Relaxed structures: R-3m PdCoO2(0001) on Im-3m V(110)

9 cells of PdCoO2(0001) on 10 of V(110), with [10-10] along [1-13]; the film is strained by +1.8% and −0.3% in the plane and −0.1% along its normal. The learned potential PET-MAD placed the film on the substrate, for up to three pairs of terminations. DFT then relaxed up to 6 Å on each side of the interface, with the rest of the substrate held and the rest of the film rigid, and the same atoms of each slab alone.

The interface (18 Co, 36 O, 18 Pd and 60 V atoms), relaxed in r2SCAN+rVV10:
132
Lattice="0.8599 4.8645 0 -12.8989 0 0 0 0 35.84" pbc="T T F"
V -12.036 1.204 6.801
V -9.457 1.204 6.801
V -6.877 1.204 6.801
V -4.297 1.204 6.801
V -1.717 1.204 6.801
V -10.317 3.636 6.801
V -7.737 3.636 6.801
V -5.157 3.636 6.801
V -2.577 3.636 6.801
V 0.002 3.636 6.801
V -11.178 2.423 8.766
V -8.599 2.423 8.766
V -6.019 2.423 8.766
V -3.439 2.423 8.766
V -0.859 2.423 8.766
V -12.038 4.855 8.766
V -9.459 4.855 8.766
V -6.879 4.855 8.766
V -4.299 4.855 8.766
V -1.719 4.855 8.766
V -12.04 1.214 10.901
V -9.46 1.214 10.901
V -6.88 1.214 10.901
V -4.3 1.214 10.901
V -1.721 1.214 10.901
V -10.32 3.647 10.901
V -7.74 3.647 10.901
V -5.16 3.647 10.901
V -2.58 3.647 10.901
V -0.001 3.647 10.901
V -10.327 0.015 12.997
V -0.01 0.02 13.021
V -8.603 2.435 12.989
V -6.012 2.412 12.995
V -3.427 2.417 13.015
V -0.863 2.443 13.015
V -11.189 2.454 13.008
V -4.287 4.842 13.008
V -6.879 4.855 12.988
V -1.714 4.862 13.008
V -9.458 1.232 15.046
V -6.882 1.181 15.047
V -7.74 3.637 15.036
V -4.306 1.163 15.092
V -1.713 1.234 15.112
V -12.027 1.275 15.098
V -5.165 3.595 15.072
V -2.583 3.62 15.104
V -10.311 3.691 15.074
V 0.013 3.701 15.109
V -10.257 0.004 17.143
V -8.576 2.418 17.122
V -6.087 2.401 17.144
V -6.905 4.846 17.122
V -12.83 0.107 17.174
V -3.499 2.336 17.168
V -11.09 2.484 17.166
V -0.819 2.535 17.182
V -4.383 4.796 17.158
V -1.742 4.84 17.184
Pd -3.981 0.527 19.244
Pd -6.755 1.008 19.204
Pd -9.587 1.379 19.205
Pd -12.366 1.801 19.241
Pd -4.917 3.231 19.221
Pd -7.74 3.629 19.197
Pd -10.554 4.005 19.222
Pd -2.19 2.566 19.263
Pd -0.38 4.553 19.26
O -7.72 3.599 21.35
O -3.991 0.364 21.378
O -6.763 0.904 21.354
O -9.536 1.428 21.354
O -12.306 1.963 21.373
O -2.175 2.52 21.39
O -4.947 3.071 21.365
O -10.491 4.125 21.363
O -0.361 4.674 21.386
Co -8.299 0.351 22.31
Co -11.068 0.884 22.318
Co -0.941 1.431 22.332
Co -3.716 1.981 22.329
Co -6.486 2.519 22.313
Co -9.253 3.048 22.312
Co -12.023 3.588 22.325
Co -1.899 4.139 22.333
Co -4.672 4.685 22.321
O -12.603 0.342 23.274
O -2.482 0.895 23.278
O -5.257 1.438 23.271
O -8.02 1.968 23.265
O -10.786 2.502 23.269
O -0.662 3.051 23.277
O -3.441 3.601 23.276
O -6.208 4.136 23.267
O -8.972 4.666 23.266
Pd -12.605 0.351 25.263
Pd -2.477 0.892 25.263
Pd -5.248 1.432 25.263
Pd -8.018 1.973 25.263
Pd -10.789 2.513 25.263
Pd -0.661 3.054 25.263
Pd -3.432 3.594 25.263
Pd -6.203 4.135 25.263
Pd -8.974 4.675 25.263
O -12.601 0.356 27.227
O -2.473 0.896 27.227
O -5.244 1.437 27.227
O -8.015 1.977 27.227
O -10.786 2.518 27.227
O -0.658 3.058 27.227
O -3.429 3.599 27.227
O -6.199 4.139 27.227
O -8.97 4.68 27.227
Co -4.011 0.354 28.203
Co -6.782 0.894 28.203
Co -9.553 1.435 28.203
Co -12.324 1.975 28.203
Co -2.196 2.516 28.203
Co -4.967 3.056 28.203
Co -7.738 3.597 28.203
Co -10.509 4.137 28.203
Co -0.381 4.678 28.203
O -8.316 0.352 29.061
O -11.087 0.892 29.061
O -0.959 1.433 29.061
O -3.73 1.973 29.061
O -6.501 2.514 29.061
O -9.271 3.054 29.061
O -12.042 3.595 29.061
O -1.914 4.135 29.061
O -4.685 4.676 29.061

The strained slab of R-3m PdCoO2(0001) alone (18 Co, 36 O and 18 Pd atoms), relaxed in r2SCAN+rVV10:
72
Lattice="0.8599 4.8645 0 -12.8989 0 0 0 0 23.04" pbc="T T F"
Pd -4.006 0.355 6.649
Pd -6.777 0.896 6.649
Pd -9.548 1.436 6.649
Pd -12.319 1.977 6.649
Pd -2.19 2.517 6.65
Pd -4.961 3.058 6.65
Pd -7.732 3.598 6.65
Pd -10.503 4.139 6.65
Pd -0.375 4.679 6.65
O -3.995 0.352 8.687
O -6.766 0.892 8.686
O -9.537 1.433 8.687
O -12.307 1.973 8.686
O -2.179 2.514 8.687
O -4.95 3.055 8.687
O -7.721 3.595 8.687
O -10.492 4.136 8.687
O -0.364 4.676 8.687
Co -8.303 0.349 9.636
Co -11.074 0.889 9.636
Co -0.945 1.43 9.636
Co -3.716 1.97 9.636
Co -6.487 2.511 9.636
Co -9.258 3.051 9.636
Co -12.029 3.592 9.636
Co -1.901 4.133 9.636
Co -4.672 4.673 9.636
O -12.61 0.346 10.591
O -2.482 0.887 10.591
O -5.253 1.428 10.591
O -8.024 1.968 10.591
O -10.795 2.508 10.591
O -0.667 3.049 10.591
O -3.438 3.589 10.59
O -6.209 4.129 10.59
O -8.98 4.67 10.59
Pd -12.607 0.349 12.59
Pd -2.479 0.89 12.59
Pd -5.25 1.43 12.59
Pd -8.021 1.971 12.59
Pd -10.792 2.511 12.59
Pd -0.664 3.052 12.59
Pd -3.435 3.592 12.59
Pd -6.206 4.133 12.59
Pd -8.977 4.673 12.59
O -12.604 0.353 14.554
O -2.476 0.894 14.554
O -5.247 1.434 14.554
O -8.018 1.975 14.554
O -10.789 2.515 14.554
O -0.66 3.056 14.554
O -3.431 3.596 14.554
O -6.202 4.137 14.554
O -8.973 4.677 14.554
Co -4.014 0.351 15.531
Co -6.785 0.892 15.531
Co -9.556 1.432 15.531
Co -12.327 1.973 15.531
Co -2.199 2.513 15.531
Co -4.97 3.054 15.531
Co -7.74 3.594 15.531
Co -10.511 4.135 15.531
Co -0.383 4.675 15.531
O -8.319 0.349 16.388
O -11.09 0.89 16.388
O -0.962 1.431 16.388
O -3.732 1.971 16.388
O -6.503 2.511 16.388
O -9.274 3.052 16.388
O -12.045 3.592 16.388
O -1.917 4.133 16.388
O -4.688 4.673 16.388

The interface (18 Co, 36 O, 18 Pd and 60 V atoms), relaxed in r2SCAN+rVV10:
132
Lattice="0.8599 4.8645 0 -12.8989 0 0 0 0 35.84" pbc="T T F"
V -12.036 1.204 7.01
V -9.457 1.204 7.01
V -6.877 1.204 7.01
V -4.297 1.204 7.01
V -1.717 1.204 7.01
V -10.317 3.636 7.01
V -7.737 3.636 7.01
V -5.157 3.636 7.01
V -2.577 3.636 7.01
V 0.002 3.636 7.01
V -11.178 2.423 8.975
V -8.599 2.423 8.975
V -6.019 2.423 8.975
V -3.439 2.423 8.975
V -0.859 2.423 8.975
V -12.038 4.855 8.975
V -9.459 4.855 8.975
V -6.879 4.855 8.975
V -4.299 4.855 8.975
V -1.719 4.855 8.975
V -12.04 1.214 11.11
V -9.46 1.214 11.11
V -6.88 1.214 11.11
V -4.3 1.214 11.11
V -1.721 1.214 11.11
V -10.32 3.647 11.11
V -7.74 3.647 11.11
V -5.16 3.647 11.11
V -2.58 3.647 11.11
V -0.001 3.647 11.11
V -10.291 0.032 13.17
V -0.024 0.02 13.172
V -8.552 2.45 13.19
V -5.985 2.41 13.246
V -3.454 2.411 13.232
V -0.895 2.438 13.193
V -11.179 2.467 13.161
V -4.286 4.834 13.249
V -6.83 4.861 13.221
V -1.75 4.859 13.217
V -12.013 1.269 15.195
V -9.424 1.288 15.21
V -10.287 3.727 15.181
V 0.014 3.663 15.244
V -6.877 1.202 15.323
V -1.72 1.189 15.302
V -2.593 3.585 15.347
V -7.718 3.685 15.265
V -4.315 1.139 15.368
V -5.169 3.587 15.363
V -12.845 0.069 17.346
V -10.303 0.151 17.283
V -0.813 2.361 17.307
V -11.159 2.563 17.285
V -7.824 0.065 17.407
V -3.429 2.234 17.433
V -6.101 2.394 17.436
V -8.656 2.571 17.359
V -4.343 4.718 17.445
V -1.66 4.728 17.361
O -9.223 1.135 18.745
O -10.228 3.816 18.703
O -6.462 0.773 18.818
O -12.156 1.777 18.802
O -4.68 3.01 18.837
O -7.4 3.384 18.795
O -3.761 0.33 18.873
O -1.983 2.456 18.927
O -0.201 4.574 18.924
Co -8.056 0.171 20.031
Co -10.869 0.697 19.983
Co -0.763 1.29 20.028
Co -9.028 2.854 20.007
Co -11.839 3.421 19.992
Co -1.709 4.017 20.049
Co -3.5 1.871 20.065
Co -6.239 2.368 20.051
Co -4.434 4.563 20.062
O -12.396 0.177 20.917
O -7.794 1.798 20.941
O -10.585 2.324 20.896
O -8.768 4.49 20.905
O -2.272 0.772 20.975
O -5.017 1.309 20.98
O -0.456 2.913 20.951
O -3.216 3.484 20.984
O -5.968 3.985 20.967
Pd -12.381 0.194 22.942
Pd -10.572 2.349 22.933
Pd -8.757 4.509 22.937
Pd -2.248 0.761 22.971
Pd -5.014 1.298 22.975
Pd -7.793 1.809 22.953
Pd -0.435 2.91 22.958
Pd -3.2 3.468 22.977
Pd -5.971 3.985 22.966
O -12.373 0.203 24.952
O -2.245 0.744 24.952
O -5.016 1.284 24.952
O -7.787 1.825 24.952
O -10.558 2.365 24.952
O -0.43 2.906 24.952
O -3.201 3.446 24.952
O -5.972 3.987 24.952
O -8.743 4.527 24.952
Co -3.784 0.2 25.9
Co -6.555 0.74 25.9
Co -9.326 1.281 25.9
Co -12.097 1.821 25.9
Co -1.968 2.362 25.9
Co -4.739 2.902 25.9
Co -7.51 3.443 25.9
Co -10.281 3.983 25.9
Co -0.153 4.524 25.9
O -8.091 0.197 26.831
O -10.862 0.738 26.831
O -0.734 1.278 26.831
O -3.504 1.819 26.831
O -6.275 2.359 26.831
O -9.046 2.9 26.831
O -11.817 3.44 26.831
O -1.689 3.981 26.831
O -4.46 4.521 26.831
Pd -8.074 0.21 28.89
Pd -10.845 0.75 28.89
Pd -0.717 1.291 28.89
Pd -3.488 1.831 28.89
Pd -6.259 2.372 28.89
Pd -9.03 2.913 28.89
Pd -11.801 3.453 28.89
Pd -1.673 3.994 28.89
Pd -4.443 4.534 28.89

The strained slab of R-3m PdCoO2(0001) alone (18 Co, 36 O and 18 Pd atoms), relaxed in r2SCAN+rVV10:
72
Lattice="0.8599 4.8645 0 -12.8989 0 0 0 0 23.04" pbc="T T F"
O -3.77 0.221 6.628
O -6.54 0.761 6.627
O -9.311 1.302 6.628
O -12.081 1.842 6.628
O -1.954 2.383 6.628
O -4.725 2.923 6.628
O -7.496 3.463 6.628
O -10.267 4.004 6.628
O -0.138 4.545 6.628
Co -8.074 0.219 7.5
Co -10.845 0.759 7.5
Co -0.717 1.3 7.5
Co -3.488 1.84 7.5
Co -6.259 2.381 7.5
Co -9.03 2.921 7.5
Co -11.801 3.462 7.5
Co -1.673 4.003 7.5
Co -4.444 4.543 7.5
O -12.382 0.216 8.476
O -2.254 0.757 8.476
O -5.025 1.297 8.476
O -7.796 1.837 8.476
O -10.567 2.377 8.476
O -0.439 2.918 8.476
O -3.21 3.459 8.476
O -5.981 3.999 8.476
O -8.751 4.54 8.476
Pd -12.379 0.215 10.454
Pd -2.251 0.756 10.454
Pd -5.022 1.296 10.454
Pd -7.793 1.837 10.454
Pd -10.563 2.377 10.454
Pd -0.435 2.918 10.454
Pd -3.206 3.458 10.454
Pd -5.977 3.999 10.454
Pd -8.748 4.539 10.454
O -12.378 0.215 12.453
O -2.25 0.755 12.453
O -5.021 1.296 12.453
O -7.791 1.836 12.453
O -10.562 2.377 12.453
O -0.434 2.917 12.453
O -3.205 3.458 12.453
O -5.976 3.998 12.453
O -8.747 4.539 12.453
Co -3.788 0.212 13.4
Co -6.559 0.752 13.4
Co -9.33 1.293 13.4
Co -12.101 1.833 13.4
Co -1.973 2.374 13.4
Co -4.744 2.914 13.4
Co -7.515 3.455 13.4
Co -10.285 3.995 13.4
Co -0.157 4.536 13.4
O -8.095 0.209 14.331
O -10.866 0.749 14.331
O -0.738 1.29 14.331
O -3.509 1.83 14.331
O -6.28 2.371 14.331
O -9.051 2.911 14.331
O -11.822 3.452 14.331
O -1.693 3.992 14.331
O -4.464 4.533 14.331
Pd -8.079 0.222 16.39
Pd -10.849 0.762 16.39
Pd -0.722 1.303 16.39
Pd -3.492 1.843 16.39
Pd -6.263 2.384 16.39
Pd -9.034 2.924 16.39
Pd -11.805 3.465 16.39
Pd -1.677 4.005 16.39
Pd -4.448 4.546 16.39
